Relaxed point defects in TiVC (R-3m)

Each is one defect in a periodic cell, named by the atoms that it adds and removes. Nearby atoms may have rearranged, and its site needn't be the most stable one. Unless it was free, the lattice is the bulk crystal's, which may come from another functional.

One interstitial H atom (C14HTi14V14), relaxed in r2SCAN with the lattice free:
43
Lattice="-7.4186 -2.5699 0 13.3534 -2.5699 0 -17.8046 3.4265 9.3777" pbc="T T T"
Ti 4.453 -4.282 1.234
Ti -5.927 -1.714 1.234
Ti -2.962 -1.711 1.241
Ti -0.004 -1.708 1.237
Ti 2.981 -1.704 1.237
Ti 5.942 -1.707 1.234
Ti 8.91 -1.721 1.237
C -2.959 -3.423 2.473
C 0.006 -3.424 2.47
C 2.973 -3.424 2.47
C -7.413 -0.854 2.464
C -4.445 -0.857 2.473
C -1.481 -0.853 2.473
C 1.489 -0.855 2.47
V -7.412 -2.568 3.528
V -4.447 -2.568 3.529
V -1.477 -2.569 3.529
V 1.49 -2.568 3.529
V -8.898 0.002 3.528
V -5.929 0.004 3.528
V -2.961 0.004 3.529
V -11.864 -1.712 5.828
V -8.896 -1.712 5.83
V -5.928 -1.71 5.83
V -2.962 -1.711 5.829
V -13.349 0.86 5.828
V -10.379 0.859 5.828
V -7.414 0.86 5.83
C -16.315 -0.854 6.888
C -13.345 -0.856 6.885
C -10.38 -0.851 6.885
C -7.413 -0.854 6.894
C -4.445 -0.855 6.888
C -14.832 1.716 6.888
C -11.867 1.714 6.885
Ti -17.807 -0.004 8.121
Ti -14.822 -0.001 8.121
Ti -11.864 0.002 8.117
Ti -8.899 0.005 8.124
Ti -5.926 0.003 8.124
Ti -16.317 2.582 8.121
Ti -13.349 2.569 8.124
H -16.315 0.859 9.368
